Relaxed crystal structures

Sr2Pd5Zn4 (Fmmm), relaxed in r2SCAN:
{"group": "Fmmm", "cell": {"a": 5.749, "b": 9.764, "c": 15.266}, "sites": [["Sr", "8i", 0, 0, 0.3672], ["Pd", "4a", 0, 0, 0], ["Pd", "8e", 0.25, 0.25, 0], ["Pd", "8f", 0.25, 0.25, 0.25], ["Zn", "16m", 0, 0.1615, 0.1282]]}

ScPd5Ge (P4/mmm), relaxed in r2SCAN:
{"group": "P4/mmm", "cell": {"a": 3.982, "c": 7.035}, "sites": [["Sc", "1a", 0, 0, 0], ["Pd", "1c", 0.5, 0.5, 0], ["Pd", "4i", 0, 0.5, 0.2862], ["Ge", "1d", 0.5, 0.5, 0.5]]}

Cr3Pd13 (Amm2), relaxed in r2SCAN:
{"group": "Amm2", "cell": {"a": 7.842, "b": 7.661, "c": 7.878}, "sites": [["Cr", "2a", 0, 0, 0], ["Cr", "4c", 0.2543, 0, 0.2657], ["Pd", "2a", 0, 0, 0.5099], ["Pd", "2b", 0.5, 0, 0.013], ["Pd", "2b", 0.5, 0, 0.5124], ["Pd", "4c", 0.2466, 0, 0.7594], ["Pd", "4d", 0, 0.2382, 0.2571], ["Pd", "4e", 0.5, 0.2458, 0.2622], ["Pd", "8f", 0.2464, 0.2441, 0.0115]]}

Cr3Pd13 (I4/mmm), relaxed in r2SCAN:
{"group": "I4/mmm", "cell": {"a": 5.507, "c": 15.627}, "sites": [["Cr", "2b", 0, 0, 0.5], ["Cr", "4e", 0, 0, 0.2519], ["Pd", "2a", 0, 0, 0], ["Pd", "4c", 0, 0.5, 0], ["Pd", "4d", 0, 0.5, 0.25], ["Pd", "16m", 0.2509, 0.2509, 0.1264]]}

Pd13Zn3 (I4/mmm), relaxed in r2SCAN:
{"group": "I4/mmm", "cell": {"a": 5.508, "c": 15.431}, "sites": [["Zn", "2b", 0, 0, 0.5], ["Zn", "4e", 0, 0, 0.2497], ["Pd", "2a", 0, 0, 0], ["Pd", "4c", 0, 0.5, 0], ["Pd", "4d", 0, 0.5, 0.25], ["Pd", "16m", 0.2515, 0.2515, 0.1263]]}
